Relaxed structures: P63/mmc Mg(10-10) on P63mc ZnO(10-10)

1 cell of Mg(10-10) on 1 of ZnO(10-10), with [1-210] along [1-210]; the film is strained by +2.9% and −0.7% in the plane and −0.9% along its normal. The learned potential PET-MAD placed the film on the substrate, for up to three pairs of terminations. DFT then relaxed up to 6 Å on each side of the interface, with the rest of the substrate held and the rest of the film rigid, and the same atoms of each slab alone.

The interface (Mg10O16Zn16), relaxed in r2SCAN+rVV10:
42
Lattice="3.232 0 0 0 5.2019 0 0 0 48" pbc="T T F"
O 1.613 3.217 7.1
Zn 1.609 5.027 7.423
Zn 3.229 2.608 7.902
O 3.225 0.644 8.028
O 3.231 3.235 9.858
Zn 3.231 5.194 9.931
O 1.615 0.644 10.807
Zn 1.615 2.624 10.775
Zn 1.616 0.002 12.661
O 1.616 3.228 12.661
O 0 0.627 13.594
Zn 0 2.603 13.594
Zn 0 0.002 15.46
O 0 3.228 15.46
O 1.616 0.627 16.393
Zn 1.616 2.603 16.393
Zn 1.616 0.002 18.259
O 1.616 3.228 18.259
O 0 0.627 19.192
Zn 0 2.603 19.192
Zn 0 0.002 21.058
O 0 3.228 21.058
O 1.616 0.627 21.991
Zn 1.616 2.603 21.991
Zn 1.616 5.188 23.837
O 1.616 3.216 23.867
O 3.232 0.623 24.747
Zn 3.232 2.593 24.805
Zn 3.231 5.198 26.587
O 3.231 3.22 26.68
O 1.615 0.656 27.491
Zn 1.615 2.654 27.709
Mg 1.614 0.157 29.353
Mg 3.231 2.833 30.213
Mg 3.231 0.254 32.048
Mg 1.614 2.865 32.959
Mg 1.615 0.268 34.842
Mg 3.231 2.869 35.707
Mg 3.229 0.269 37.586
Mg 1.612 2.868 38.374
Mg 1.612 0.266 40.329
Mg 3.228 2.866 41.029

The strained slab of P63/mmc Mg(10-10) alone (Mg10), relaxed in r2SCAN+rVV10:
10
Lattice="3.232 0 0 0 5.2019 0 0 0 25.6" pbc="T T F"
Mg 1.616 0.285 7.011
Mg 0 2.886 7.674
Mg 0 0.286 9.675
Mg 1.616 2.888 10.447
Mg 1.614 0.286 12.366
Mg 3.23 2.887 13.231
Mg 3.229 0.287 15.11
Mg 1.611 2.886 15.898
Mg 1.612 0.284 17.853
Mg 3.228 2.884 18.553
